Relaxed point defects in Ca3IrC3N3 (P63/m)

Each is one defect in a periodic cell, named by the atoms that it adds and removes. Nearby atoms may have rearranged, and its site needn't be the most stable one. Unless it was free, the lattice is the bulk crystal's, which may come from another functional.

Ir in place of one C atom (C17Ca18Ir7N18, charge +3), loosely relaxed in r2SCAN:
60
Lattice="8.5629 0 -5.0673 -4.2815 7.4157 -5.0673 4.2815 7.4157 5.0673" pbc="T T T"
Ca 6.27 5.234 -6.475
C 2.204 9.519 -6.464
N 2.851 5.086 -6.409
Ca 1.324 6.892 -6.376
N 7.288 12.763 -6.366
C 3.638 4.168 -6.275
N 6.789 7.509 -6.336
N -1.594 7.735 -6.287
N 3.296 8.996 -6.327
Ca 5.404 10.207 -6.262
C -2.053 5.315 -3.887
N -3.198 5.766 -3.86
Ca 7.502 12.13 -3.853
Ca 7.43 1.537 -3.818
C 9.412 3.215 -3.848
Ir 5.904 4.309 -3.774
Ca 2.921 4.749 -3.818
Ir 8.323 4.705 -3.768
Ir -0.213 4.896 -3.831
C 9.333 6.305 -3.764
C 0.905 6.396 -3.838
N 1.659 7.376 -3.847
Ca 6.802 7.671 -3.844
Ca -1.252 7.913 -3.782
Ca 2.405 9.63 -3.814
N 5.493 9.578 -3.762
C 4.911 10.669 -3.773
Ir 4.052 12.337 -3.813
C 5.335 13.677 -3.796
N 6.321 14.414 -3.787
N 5.095 5.867 -3.638
Ir 4.672 2.684 -1.656
C 3.494 1.222 -1.44
Ca 1.16 2.726 -1.381
N 6.951 7.755 -1.351
C 3.589 4.211 -1.299
Ca 1.304 6.983 -1.285
N 3.098 9.092 -1.256
C 1.955 9.56 -1.271
Ir 0.113 9.975 -1.279
Ca 5.275 10.094 -1.275
C -0.715 11.657 -1.304
Ca 1.732 12.841 -1.29
N 2.785 5.124 -1.153
Ca 6.091 5.49 -1.153
Ca 9.893 6.929 -1.216
C -1.015 8.485 -1.236
C 10.805 9.492 -1.166
C 7.765 8.649 -1.12
Ir 9.002 10.045 -0.863
N 1.365 2.105 1.153
Ca 2.424 9.522 1.249
N 5.474 9.528 1.229
C 4.892 10.621 1.218
Ca 3.183 4.898 1.315
C 6.5 5.344 1.296
N 5.359 5.825 1.281
N 1.573 7.233 1.289
Ca 7.199 7.944 1.255
N 3.33 8.957 3.733

Ir in place of one C atom (C17Ca18Ir7N18, charge -1), loosely relaxed in r2SCAN:
60
Lattice="8.5629 0 -5.0673 -4.2815 7.4157 -5.0673 4.2815 7.4157 5.0673" pbc="T T T"
N 3.168 5.315 -6.378
Ca 5.804 5.37 -6.441
N 6.451 7.624 -6.425
C 7.379 8.432 -6.362
Ca 1.45 6.91 -6.328
N 3.052 9.231 -6.306
C 1.858 9.542 -6.317
Ca 5.261 10.083 -6.347
N 5.191 6.022 -3.886
N 9.506 1.866 -3.816
Ca 6.934 2.088 -3.802
C 9.398 3.11 -3.798
Ca 3.267 4.712 -3.832
Ir 6.62 4.939 -3.82
Ir 8.995 4.909 -3.769
Ir -0.051 4.954 -3.827
C -1.909 5.222 -3.825
C 1.145 6.404 -3.785
N 2.012 7.276 -3.775
Ca 6.904 7.79 -3.83
Ca -1.465 7.869 -3.813
N 5.305 9.483 -3.82
Ca 2.534 9.561 -3.808
C 4.962 10.666 -3.803
Ca 7.502 12.129 -3.807
Ir 4.234 12.391 -3.81
C 5.436 13.829 -3.812
N 6.356 14.647 -3.815
N 2.148 0.133 -1.286
C 3.064 0.957 -1.255
Ca 0.972 2.672 -1.264
C 3.578 4.135 -1.296
N 3.282 5.331 -1.318
Ca 10.116 6.938 -1.298
C 7.36 8.368 -1.289
N 3.081 9.269 -1.298
N 11.606 9.264 -1.284
C 1.889 9.59 -1.285
C 10.412 9.572 -1.288
Ir 8.545 9.825 -1.337
Ir 0.03 9.866 -1.27
Ca 5.287 10.067 -1.269
C 7.791 11.537 -1.313
Ca 1.753 12.654 -1.263
Ir 4.274 2.392 -1.227
Ca 5.921 5.293 -1.175
Ca 1.567 6.938 -1.244
N 6.414 7.587 -1.186
C -0.67 11.608 -1.224
N -0.963 12.803 -1.199
N 2.312 7.392 1.232
N 1.169 12.926 1.225
Ca 3.399 4.501 1.278
C 6.661 5.24 1.301
N 5.471 5.567 1.317
C 1.539 6.445 1.267
Ca 7.097 7.885 1.269
N 5.391 9.486 1.281
Ca 2.437 9.707 1.259
C 4.986 10.647 1.262

Ir in place of one C atom (C17Ca18Ir7N18, charge -3), loosely relaxed in r2SCAN:
60
Lattice="8.5629 0 -5.0673 -4.2815 7.4157 -5.0673 4.2815 7.4157 5.0673" pbc="T T T"
N 5.214 9.158 -8.897
N 3.158 5.323 -6.408
Ca 5.794 5.338 -6.445
N 6.503 7.586 -6.449
C 7.428 8.4 -6.379
Ca 5.279 10.013 -6.37
Ca 1.504 6.963 -6.323
N 3.053 9.217 -6.264
C 1.868 9.577 -6.296
N 5.089 6.209 -3.947
Ca 6.898 2.199 -3.816
C 9.365 2.992 -3.795
Ca 3.272 4.817 -3.831
Ir 8.916 4.775 -3.766
Ir -0.019 4.932 -3.827
Ir 6.484 5.042 -3.803
C -1.879 5.163 -3.828
C 1.132 6.425 -3.776
N 1.974 7.33 -3.762
Ca -1.454 7.811 -3.827
Ca 6.978 7.786 -3.83
N 5.381 9.498 -3.813
Ca 2.587 9.578 -3.785
C 5.028 10.681 -3.807
Ca 7.516 12.168 -3.825
Ir 4.263 12.395 -3.78
C 5.442 13.859 -3.82
N 6.331 14.711 -3.817
N 2.214 0.086 -1.297
C 3.105 0.943 -1.262
C 3.553 4.146 -1.278
N 3.245 5.344 -1.267
Ca 10.107 6.98 -1.327
C 7.395 8.345 -1.274
N 3.099 9.331 -1.287
N 11.614 9.263 -1.321
C 1.895 9.635 -1.266
C 10.423 9.607 -1.319
Ir 8.552 9.828 -1.322
Ir 0.029 9.883 -1.285
Ca 5.345 10.004 -1.262
C 7.759 11.533 -1.318
C -0.69 11.617 -1.252
Ca 1.748 12.617 -1.255
Ir 4.279 2.406 -1.213
Ca 1 2.618 -1.242
Ca 5.94 5.254 -1.157
Ca 1.556 6.985 -1.223
N 6.455 7.549 -1.161
N -0.973 12.822 -1.235
N 2.112 7.352 1.229
N 1.199 12.898 1.208
Ca 3.31 4.715 1.279
C 6.687 5.217 1.309
N 5.491 5.54 1.334
C 1.286 6.415 1.263
Ca 7.075 7.851 1.274
N 5.343 9.422 1.287
Ca 2.617 9.596 1.256
C 5.058 10.633 1.269

Ir in place of one C atom (C17Ca18Ir7N18, charge -2, atomic moments summing to 0.7 μB), loosely relaxed in r2SCAN:
60
Lattice="8.5629 0 -5.0673 -4.2815 7.4157 -5.0673 4.2815 7.4157 5.0673" pbc="T T T"
N 6.526 7.61 -6.459
N 3.12 5.287 -6.411
Ca 5.762 5.389 -6.434
C 7.432 8.438 -6.386
Ca 5.279 10.054 -6.369
Ca 1.463 6.933 -6.325
N 3.059 9.219 -6.268
C 1.871 9.558 -6.296
N 5.101 6.16 -4.058
N 9.476 1.745 -3.831
Ca 6.879 2.19 -3.806
C 9.364 2.992 -3.793
Ca 3.312 4.776 -3.832
Ir -0.043 4.925 -3.815
Ir 6.529 5.05 -3.818
C -1.901 5.202 -3.81
C 1.129 6.399 -3.779
N 1.973 7.295 -3.768
Ca 6.966 7.787 -3.844
Ca -1.448 7.854 -3.832
Ca 2.58 9.548 -3.789
N 5.379 9.507 -3.822
C 5.008 10.681 -3.812
Ca 7.51 12.125 -3.824
Ir 4.249 12.396 -3.79
C 5.445 13.85 -3.812
N 6.333 14.697 -3.806
Ir 8.953 4.794 -3.742
N 2.206 0.118 -1.294
C 3.091 0.976 -1.262
C 3.605 4.173 -1.28
N 3.297 5.365 -1.284
Ca 10.088 6.937 -1.321
C 7.361 8.339 -1.284
N 3.108 9.257 -1.296
N 11.602 9.259 -1.304
C 1.918 9.596 -1.281
C 10.408 9.564 -1.297
Ir 8.537 9.809 -1.32
Ir 0.062 9.892 -1.277
Ca 5.314 10.056 -1.268
C 7.765 11.514 -1.323
Ir 4.288 2.419 -1.199
Ca 0.976 2.658 -1.235
Ca 1.549 6.944 -1.22
N 6.424 7.548 -1.179
C -0.662 11.627 -1.245
Ca 1.77 12.65 -1.242
N -0.971 12.821 -1.218
Ca 6.049 5.211 -1.138
N 2.171 7.346 1.232
N 1.18 12.925 1.222
Ca 3.354 4.679 1.276
C 6.677 5.26 1.332
C 1.346 6.415 1.264
Ca 7.089 7.884 1.273
N 5.327 9.426 1.287
Ca 2.498 9.62 1.264
C 4.99 10.613 1.268
N 5.493 5.605 1.351

Ir in place of one N atom (C18Ca18Ir7N17, charge -2), loosely relaxed in r2SCAN:
60
Lattice="8.5629 0 -5.0673 -4.2815 7.4157 -5.0673 4.2815 7.4157 5.0673" pbc="T T T"
N 3.151 5.345 -6.571
N 6.479 7.663 -6.538
Ca 1.384 6.856 -6.376
Ca 5.304 10.108 -6.374
Ca 5.963 5.349 -6.277
N 3.102 9.27 -6.325
C 1.89 9.517 -6.309
N 7.406 12.759 -6.346
Ca -1.604 7.93 -3.875
Ca 7.567 12.27 -3.895
Ca 6.78 2.22 -3.803
N 9.537 2.19 -3.827
C 0.792 3.313 -3.815
C 9.114 3.374 -3.802
Ca 3.187 4.243 -3.79
Ir 0.109 5.073 -3.841
Ir 8.354 5.085 -3.794
C -1.756 5.3 -3.809
N -2.973 5.566 -3.838
C 6.497 5.681 -3.787
C 1.589 6.354 -3.812
Ir 4.807 6.444 -3.777
C 9.551 6.543 -3.794
N 2.772 6.794 -3.771
Ca 7.36 8.12 -3.804
Ca 2.745 9.384 -3.824
N 5.519 9.578 -3.835
C 5.04 10.722 -3.823
Ir 4.202 12.406 -3.8
C 5.371 13.869 -3.845
C -1.154 8.455 -1.369
C 7.822 11.601 -1.408
N 2.126 0.103 -1.275
C 3.048 0.93 -1.301
Ir 4.294 2.333 -1.265
Ca 5.958 5.279 -1.334
Ca 1.434 6.903 -1.275
Ca 10.002 7.011 -1.275
N 3.136 9.272 -1.297
N 11.668 9.355 -1.299
C 1.933 9.577 -1.317
C 10.468 9.655 -1.297
Ir 0.073 9.889 -1.308
Ir 8.603 9.895 -1.272
Ca 5.354 10.046 -1.302
C -0.701 11.602 -1.302
Ca 1.841 12.567 -1.276
Ca 1.02 2.763 -1.234
C 7.428 8.422 -1.163
C 3.497 4.033 -1.125
N 2.95 5.133 -1.084
N 6.53 7.586 -1.094
C 6.596 5.157 1.235
N 10.574 7.285 1.207
Ca 2.671 9.564 1.243
Ca 3.141 4.918 1.335
N 5.414 5.535 1.259
N 1.998 7.293 1.253
Ca 6.872 7.767 1.308
N 5.261 9.488 1.268

Ir in place of one N atom (C18Ca18Ir7N17, charge -4), loosely relaxed in r2SCAN:
60
Lattice="8.5629 0 -5.0673 -4.2815 7.4157 -5.0673 4.2815 7.4157 5.0673" pbc="T T T"
N 6.608 7.545 -6.521
N 3.076 5.319 -6.428
Ca 5.362 9.948 -6.371
Ca 5.956 5.273 -6.296
Ca 1.482 7.008 -6.313
N 3.077 9.369 -6.323
C 1.863 9.638 -6.307
Ca -1.631 7.734 -3.876
N 9.518 2.012 -3.819
Ca 6.828 2.31 -3.8
C 9.251 3.246 -3.794
Ca 3.043 4.653 -3.815
Ir -0.069 4.928 -3.824
Ir 8.523 4.978 -3.785
C -1.93 5.13 -3.801
C 6.64 5.376 -3.789
N -3.114 5.543 -3.82
C 1.109 6.429 -3.804
Ir 5.104 6.379 -3.808
C 9.612 6.518 -3.823
N 2.075 7.244 -3.797
Ca 7.4 8.046 -3.839
Ca 2.83 9.464 -3.819
N 5.574 9.551 -3.842
C 5.146 10.727 -3.832
Ca 7.482 12.315 -3.844
Ir 4.256 12.404 -3.814
C 5.38 13.915 -3.805
C -1.062 8.397 -1.401
N 2.194 0.076 -1.283
C 3.091 0.94 -1.275
Ir 4.265 2.405 -1.26
Ca 5.987 5.219 -1.317
Ca 10.066 7.032 -1.276
Ca 1.516 7.055 -1.317
N 3.129 9.348 -1.306
N 11.658 9.325 -1.29
C 1.921 9.662 -1.321
C 10.462 9.656 -1.298
Ir 0.053 9.929 -1.312
Ir 8.595 9.872 -1.303
Ca 5.376 9.985 -1.284
C -0.725 11.642 -1.279
C 7.766 11.567 -1.342
Ca 1.76 12.576 -1.274
N -1.053 12.848 -1.268
Ca 1.038 2.657 -1.249
C 3.465 4.113 -1.207
N 3.013 5.261 -1.199
C 7.441 8.376 -1.194
N 6.548 7.53 -1.112
C 6.657 5.137 1.244
N 2.015 7.331 1.231
Ca 2.708 9.585 1.236
Ca 3.168 4.942 1.294
N 5.465 5.499 1.263
N 10.536 7.387 1.264
Ca 6.954 7.767 1.309
N 5.268 9.392 1.272
C 5.088 10.644 1.25

Ir in place of one N atom (C18Ca18Ir7N17, charge -1, atomic moments summing to 0.5 μB), loosely relaxed in r2SCAN:
60
Lattice="8.5629 0 -5.0673 -4.2815 7.4157 -5.0673 4.2815 7.4157 5.0673" pbc="T T T"
N 3.13 5.309 -6.564
N 6.501 7.659 -6.533
Ca 1.41 6.859 -6.384
Ca 5.308 10.112 -6.366
Ca 5.975 5.349 -6.294
N 3.118 9.244 -6.33
C 1.911 9.51 -6.32
N 7.408 12.742 -6.348
Ca -1.568 7.966 -3.87
Ca 7.558 12.243 -3.892
N 6.302 14.68 -3.855
Ca 6.763 2.2 -3.806
N 9.598 2.229 -3.824
C 0.734 3.325 -3.817
C 9.114 3.384 -3.8
Ca 3.244 4.226 -3.793
Ir 0.114 5.097 -3.837
Ir 8.324 5.085 -3.772
C -1.766 5.318 -3.813
N -2.984 5.535 -3.835
C 6.476 5.659 -3.794
C 1.57 6.348 -3.816
Ir 4.806 6.439 -3.782
C 9.561 6.501 -3.795
N 2.712 6.863 -3.775
Ca 7.312 8.106 -3.804
Ca 2.692 9.438 -3.823
N 5.512 9.595 -3.834
C 5.027 10.734 -3.828
Ir 4.184 12.41 -3.809
C 5.375 13.86 -3.843
C -1.14 8.458 -1.366
C 7.831 11.577 -1.405
N 2.124 0.134 -1.274
C 3.055 0.947 -1.301
Ir 4.317 2.339 -1.258
Ca 5.966 5.293 -1.319
Ca 1.434 6.892 -1.272
Ca 9.999 6.985 -1.271
N 3.149 9.243 -1.29
N 11.682 9.325 -1.298
C 1.952 9.56 -1.309
C 10.484 9.63 -1.293
Ir 0.096 9.885 -1.298
Ir 8.62 9.877 -1.268
Ca 5.345 10.083 -1.313
C -0.692 11.589 -1.298
Ca 1.842 12.597 -1.282
Ca 1.018 2.779 -1.234
C 7.415 8.427 -1.175
C 3.503 4.029 -1.135
N 2.931 5.114 -1.088
N 6.504 7.608 -1.106
C 6.588 5.202 1.235
Ca 2.61 9.568 1.248
Ca 3.148 4.838 1.332
N 5.404 5.556 1.26
N 1.985 7.266 1.255
Ca 6.926 7.806 1.3
N 5.296 9.529 1.27

C in place of one Ca atom (C19Ca17Ir6N18, charge +2), loosely relaxed in r2SCAN:
60
Lattice="8.5629 0 -5.0673 -4.2815 7.4157 -5.0673 4.2815 7.4157 5.0673" pbc="T T T"
N -1.78 7.464 -6.455
Ca 6.104 5.123 -6.398
N 3.25 5.434 -6.377
N 2.958 9.344 -6.417
Ca 5.258 10.068 -6.427
C 3.554 4.234 -6.349
Ca 1.333 6.846 -6.285
C 1.786 9.618 -6.29
N 6.74 7.45 -6.219
N 7.492 12.796 -6.246
Ca 6.799 2.16 -3.874
Ca 3.248 4.858 -3.882
N 5.291 9.351 -3.909
C 5 10.553 -3.862
N 9.341 1.937 -3.809
C 9.204 3.15 -3.815
Ir 0.077 4.845 -3.8
Ir 8.566 4.948 -3.806
C -1.799 5.034 -3.828
C 6.698 5.076 -3.802
N 5.509 5.418 -3.778
C 1.168 6.377 -3.813
N 2.081 7.212 -3.808
Ca 2.634 9.464 -3.801
C -0.092 9.89 -3.805
Ir 4.251 12.274 -3.804
C 5.316 13.821 -3.773
Ca 6.93 7.701 -3.727
Ca 7.508 12.279 -3.74
Ir -0.045 9.937 -1.938
C -1.153 8.392 -1.448
Ca 6.179 5.161 -1.252
N 3.188 5.372 -1.341
Ca 1.213 6.819 -1.332
Ca 9.88 6.951 -1.269
N 6.505 7.478 -1.28
C 7.326 8.405 -1.276
N 11.533 9.281 -1.263
C 1.766 9.625 -1.317
C 10.335 9.59 -1.263
Ir 8.481 9.884 -1.254
C -0.712 11.648 -1.323
Ca 0.948 2.557 -1.208
C 3.563 4.23 -1.214
N 2.953 9.44 -1.181
Ca 5.287 10.166 -1.234
Ca 1.943 12.56 -1.24
C 3.178 0.982 -1.091
Ir 4.268 2.532 -0.603
C 1.109 6.453 1.243
N 1.961 7.352 1.202
Ca 7.023 7.783 1.189
N 1.255 12.479 1.193
Ca 3.264 5.052 1.262
C 6.679 5.197 1.281
N 5.534 5.649 1.288
N 10.398 7.341 1.33
Ca 2.555 9.62 1.349
C 5.025 10.521 1.334
N 5.299 9.313 1.377

C in place of one Ca atom (C19Ca17Ir6N18, charge -2), loosely relaxed in r2SCAN:
60
Lattice="8.5629 0 -5.0673 -4.2815 7.4157 -5.0673 4.2815 7.4157 5.0673" pbc="T T T"
C 4.626 8.046 -8.921
C 3.615 4.404 -6.434
Ca 6.179 5.282 -6.384
N 3.32 5.606 -6.424
Ca 1.35 6.985 -6.27
N 3.092 9.308 -6.32
C 1.902 9.64 -6.333
Ca 5.367 10.045 -6.292
N 7.439 12.924 -6.299
N 6.763 7.538 -6.231
N 9.247 1.801 -3.809
Ca 6.717 2.225 -3.787
C 9.615 3.082 -3.793
Ir 0.24 4.744 -3.798
Ca 3.393 4.748 -3.836
Ir 8.553 4.83 -3.811
C -1.616 5.054 -3.802
C 6.722 5.174 -3.795
N 5.588 5.675 -3.794
C 1.271 6.318 -3.792
N 2.037 7.285 -3.803
Ca 7.198 7.867 -3.79
N 5.313 9.333 -3.779
Ca 2.439 9.58 -3.8
C 4.943 10.507 -3.788
Ir 4.217 12.247 -3.782
Ca 7.762 13.026 -3.829
C 5.232 13.811 -3.796
N 2.438 0.092 -1.374
C 3.221 1.025 -1.256
Ca 1.061 2.512 -1.27
Ir 4.334 2.556 -1.335
C 3.597 4.286 -1.273
Ca 1.444 7.007 -1.315
Ca 9.922 7.043 -1.28
N 6.794 7.478 -1.265
C -1.045 8.492 -1.285
C 7.495 8.502 -1.26
N 3.062 9.214 -1.265
N 11.577 9.324 -1.291
C 1.893 9.634 -1.275
C 10.406 9.713 -1.266
Ca 5.29 10.067 -1.272
Ca 6.08 5.246 -1.247
N 3.242 5.466 -1.23
Ir 0.058 10.029 -1.222
Ir 8.555 10.052 -1.228
C -0.713 11.752 -1.161
Ca 1.883 12.648 -1.227
N 10.194 7.434 1.249
Ca 2.425 9.688 1.246
Ca 3.183 4.475 1.309
C 6.634 5.134 1.282
N 5.453 5.465 1.274
C 1.13 6.331 1.259
N 1.696 7.427 1.271
Ca 7.232 7.878 1.257
N 5.257 9.143 1.258
C 5.046 10.358 1.275
N 1.451 12.608 1.266

C in place of one Ca atom (C19Ca17Ir6N18, charge +3, atomic moments summing to 0.4 μB), loosely relaxed in r2SCAN:
60
Lattice="8.5629 0 -5.0673 -4.2815 7.4157 -5.0673 4.2815 7.4157 5.0673" pbc="T T T"
N -1.768 7.454 -6.455
C 3.537 4.239 -6.353
N 3.227 5.438 -6.375
N 2.948 9.321 -6.409
Ca 5.261 10.017 -6.423
Ca 6.08 5.126 -6.349
Ca 1.343 6.871 -6.326
C 1.783 9.618 -6.282
N 6.774 7.431 -6.223
N 7.523 12.803 -6.242
Ca 6.787 2.174 -3.869
Ca 3.271 4.832 -3.877
N 5.298 9.352 -3.905
C 5.002 10.553 -3.871
N 9.334 1.929 -3.798
C 9.197 3.141 -3.799
Ir 0.082 4.848 -3.816
Ir 8.568 4.942 -3.796
C -1.807 5.046 -3.829
C 6.703 5.075 -3.791
N 5.515 5.423 -3.781
C 1.187 6.388 -3.815
N 2.088 7.216 -3.796
Ca 2.626 9.502 -3.801
C -0.095 9.891 -3.804
Ir 4.253 12.271 -3.8
C 5.307 13.821 -3.789
Ca 6.955 7.708 -3.728
Ca 7.482 12.255 -3.747
Ir -0.04 9.936 -1.938
C -1.128 8.379 -1.454
Ca 6.154 5.175 -1.251
N 3.157 5.354 -1.348
Ca 1.227 6.844 -1.293
Ca 9.912 6.965 -1.272
N 6.498 7.493 -1.276
C 7.328 8.41 -1.276
N 11.537 9.33 -1.271
C 1.771 9.639 -1.319
C 10.334 9.618 -1.267
Ca 5.29 10.135 -1.283
C -0.709 11.647 -1.323
Ca 1.901 12.576 -1.285
Ca 0.958 2.516 -1.163
C 3.539 4.215 -1.213
N 2.958 9.445 -1.182
Ir 8.478 9.896 -1.244
C 3.192 0.972 -1.09
Ir 4.263 2.528 -0.6
N 1.955 7.348 1.202
Ca 7.056 7.78 1.186
N 1.259 12.476 1.199
Ca 3.266 5.045 1.263
C 6.684 5.197 1.268
N 5.539 5.652 1.281
C 1.109 6.442 1.253
N 10.373 7.356 1.314
Ca 2.518 9.612 1.339
C 5.022 10.509 1.325
N 5.301 9.316 1.387

C in place of one Ir atom (C19Ca18Ir5N18, charge +1), loosely relaxed in r2SCAN:
60
Lattice="8.5629 0 -5.0673 -4.2815 7.4157 -5.0673 4.2815 7.4157 5.0673" pbc="T T T"
Ca 6.072 5.309 -6.351
N 6.493 7.625 -6.369
C 7.372 8.495 -6.369
C 3.617 4.325 -6.315
N 3.38 5.54 -6.302
Ca 1.456 6.926 -6.284
C 1.856 9.561 -6.269
Ca 5.233 10.119 -6.326
N 3.045 9.243 -6.224
N 6.22 5.508 -3.854
N -3.07 5.657 -3.853
C 9.303 6.113 -3.91
Ca 3.578 4.949 -3.818
C 8.682 4.908 -3.831
C -1.888 5.284 -3.808
C 1.22 6.327 -3.77
N 2.127 7.174 -3.778
Ca 7.039 7.875 -3.842
Ca -1.804 7.982 -3.816
Ca 2.532 9.512 -3.761
C 4.963 10.578 -3.766
Ca 7.576 12.194 -3.803
Ir 4.276 12.328 -3.788
C 5.45 13.8 -3.77
N 6.336 14.658 -3.782
Ca 6.856 2.147 -3.688
N 9.295 2.49 -3.705
Ir -0.039 4.933 -3.745
N 5.25 9.378 -3.74
C 7.208 4.744 -3.484
C 3.643 4.21 -1.352
N 11.535 5.355 -1.435
N 2.178 0.153 -1.265
C 3.096 0.984 -1.268
Ir 4.277 2.442 -1.275
Ca 1.041 2.607 -1.313
Ca 6.083 5.141 -1.251
N 3.377 5.421 -1.303
Ca 1.588 6.985 -1.322
N 6.806 7.397 -1.328
C 7.493 8.425 -1.296
Ir 0 9.945 -1.286
C -0.816 11.651 -1.325
Ca 1.807 12.649 -1.271
Ca 9.92 7.046 -1.192
N 3.016 9.189 -1.194
N 11.589 9.305 -1.228
C 1.85 9.613 -1.242
C 10.409 9.669 -1.2
Ir 8.559 9.981 -1.223
Ca 5.255 10.096 -1.225
C 1 3.696 0.931
Ca 3.432 4.44 1.166
N 5.199 9.378 1.238
C 6.701 5.218 1.273
N 5.518 5.564 1.261
N 1.237 7.233 1.272
Ca 7.046 7.876 1.251
Ca 2.33 9.572 1.303
C 4.883 10.569 1.283

C in place of one Ir atom (C19Ca18Ir5N18, charge -1), loosely relaxed in r2SCAN:
60
Lattice="8.5629 0 -5.0673 -4.2815 7.4157 -5.0673 4.2815 7.4157 5.0673" pbc="T T T"
Ca 6.037 5.191 -6.457
Ca 5.382 9.966 -6.376
N 7.401 12.809 -6.383
N 7.305 2.106 -6.33
C 3.573 4.317 -6.329
N 3.356 5.538 -6.292
Ca 1.453 6.973 -6.341
N 6.677 7.426 -6.284
C 7.479 8.374 -6.342
N 3.087 9.454 -6.34
C 1.87 9.679 -6.342
C 9.33 4.777 -4.012
Ca 6.953 2.123 -3.806
N 9.47 2.197 -3.798
C 9.409 3.498 -3.844
C 6.162 4.556 -3.795
Ca 3.233 4.74 -3.791
Ir -0.01 4.941 -3.758
C -1.868 5.242 -3.844
N -3.059 5.595 -3.846
N 5.784 5.685 -3.784
C 1.161 6.426 -3.79
N 2.032 7.298 -3.828
Ca -1.651 7.939 -3.804
Ca 7.339 7.854 -3.757
N 5.406 9.386 -3.816
Ca 2.528 9.621 -3.794
C 5.057 10.572 -3.817
Ca 7.537 12.204 -3.846
Ir 4.309 12.312 -3.783
C 5.438 13.819 -3.817
N 6.314 14.695 -3.815
C 9.284 6.119 -3.505
C 3.147 0.987 -1.269
Ir 4.284 2.493 -1.275
C 3.588 4.238 -1.259
N 3.331 5.457 -1.318
Ca 9.972 7.069 -1.326
N 3.055 9.232 -1.256
C 1.88 9.637 -1.271
C 10.369 9.736 -1.266
Ir 0.014 9.901 -1.298
Ca 5.267 10.037 -1.258
Ir 8.497 9.966 -1.266
C -0.778 11.627 -1.34
Ca 1.704 12.638 -1.271
N 2.261 0.117 -1.245
Ca 1.059 2.618 -1.215
Ca 1.475 6.968 -1.191
N 6.578 7.498 -1.217
C 7.397 8.425 -1.217
Ca 6 5.24 -1.148
N 1.609 7.146 1.202
Ca 3.218 5.201 1.268
C 6.728 5.174 1.306
N 5.544 5.567 1.299
Ca 7.026 7.814 1.292
Ca 2.495 9.288 1.256
N 5.254 9.396 1.304
C 4.935 10.592 1.306

C in place of one N atom (C19Ca18Ir6N17, charge -1), loosely relaxed in r2SCAN:
60
Lattice="8.5629 0 -5.0673 -4.2815 7.4157 -5.0673 4.2815 7.4157 5.0673" pbc="T T T"
C 3.548 4.233 -6.369
N 3.195 5.413 -6.37
N 6.555 7.554 -6.358
Ca 5.272 10.083 -6.371
Ca 6.085 5.224 -6.32
Ca 1.45 6.982 -6.342
C 7.408 8.443 -6.347
N 3.034 9.317 -6.324
C 1.842 9.635 -6.323
N 9.508 1.949 -3.805
Ca 6.724 2.334 -3.809
C 9.222 3.16 -3.802
Ca 3.211 4.742 -3.814
Ir 8.674 4.944 -3.8
Ir -0.052 4.963 -3.808
C -1.906 5.247 -3.809
C 6.728 5.175 -3.81
C 5.49 5.483 -3.821
N -3.091 5.59 -3.814
C 1.122 6.434 -3.802
N 1.989 7.31 -3.806
Ca 7.046 7.797 -3.813
Ca -1.526 7.898 -3.81
N 5.292 9.423 -3.826
Ca 2.499 9.61 -3.809
C 4.988 10.62 -3.822
Ca 7.542 12.19 -3.819
Ir 4.287 12.376 -3.815
C 5.428 13.885 -3.819
N 2.22 0.138 -1.293
C 3.088 1.016 -1.274
Ir 4.261 2.478 -1.267
C 3.567 4.235 -1.257
Ca 6.091 5.223 -1.301
N 3.229 5.419 -1.269
Ca 10.061 6.996 -1.302
N 6.49 7.561 -1.251
C 7.365 8.429 -1.288
N 3.05 9.305 -1.287
N 11.592 9.348 -1.283
C 1.86 9.635 -1.288
C 10.395 9.651 -1.291
Ir 0.005 9.929 -1.267
Ir 8.533 9.902 -1.299
Ca 5.272 10.095 -1.283
C -0.684 11.676 -1.276
Ca 1.797 12.662 -1.28
N -0.988 12.873 -1.256
Ca 0.985 2.69 -1.241
Ca 1.467 6.978 -1.25
Ca 3.274 4.858 1.264
C 6.706 5.244 1.253
N 5.521 5.584 1.262
C 1.173 6.476 1.265
N 2.081 7.332 1.256
N 10.53 7.387 1.253
Ca 7.077 7.893 1.252
N 5.314 9.459 1.263
Ca 2.477 9.619 1.252
C 4.959 10.64 1.263

N in place of one Ca atom (C18Ca17Ir6N19, charge +1, atomic moments summing to 1.1 μB), loosely relaxed in r2SCAN:
60
Lattice="8.5629 0 -5.0673 -4.2815 7.4157 -5.0673 4.2815 7.4157 5.0673" pbc="T T T"
N 3.223 5.467 -6.385
N 2.998 9.129 -6.438
Ca 5.26 9.878 -6.4
C 3.547 4.276 -6.34
Ca 6.079 5.2 -6.337
Ca 1.344 6.903 -6.341
C 1.866 9.56 -6.3
N 6.8 7.464 -6.227
N 7.556 12.877 -6.166
N 5.409 9.36 -3.874
C 4.947 10.504 -3.857
N 9.372 1.867 -3.816
Ca 6.75 2.16 -3.832
C 9.202 3.076 -3.801
Ir 0.043 4.803 -3.796
Ca 3.273 4.829 -3.848
Ir 8.551 4.87 -3.771
C -1.841 5.072 -3.822
C 6.696 5.13 -3.806
N 5.522 5.524 -3.822
C 1.126 6.36 -3.814
N 1.989 7.226 -3.807
Ca 7.137 7.777 -3.766
Ca 2.335 9.581 -3.806
N 0.088 10.112 -3.819
Ca 7.448 12.103 -3.766
Ir 4.19 12.241 -3.791
C 5.268 13.773 -3.8
Ir 0.019 9.987 -1.666
N 2.488 0.103 -1.389
N 3.222 5.463 -1.387
C -1.064 8.404 -1.439
Ca 6.096 5.238 -1.269
Ca 1.322 6.904 -1.269
Ca 9.973 6.967 -1.262
N 6.558 7.523 -1.286
C 7.384 8.441 -1.267
N 11.549 9.257 -1.275
C 1.844 9.586 -1.304
C 10.371 9.628 -1.255
Ca 5.251 10.035 -1.299
C -0.728 11.703 -1.304
Ca 1.781 12.701 -1.268
Ca 0.98 2.463 -1.187
C 3.542 4.296 -1.234
Ir 8.514 9.933 -1.237
C 3.225 1.018 -1.125
N 2.999 9.229 -1.145
Ir 4.322 2.582 -0.916
N 1.782 7.414 1.243
Ca 7.146 7.805 1.221
N 1.226 12.566 1.25
Ca 3.26 4.679 1.259
C 6.617 5.208 1.276
N 5.475 5.667 1.279
C 1.093 6.39 1.267
N 10.276 7.356 1.282
N 5.323 9.283 1.337
Ca 2.418 9.658 1.311
C 5.002 10.465 1.3
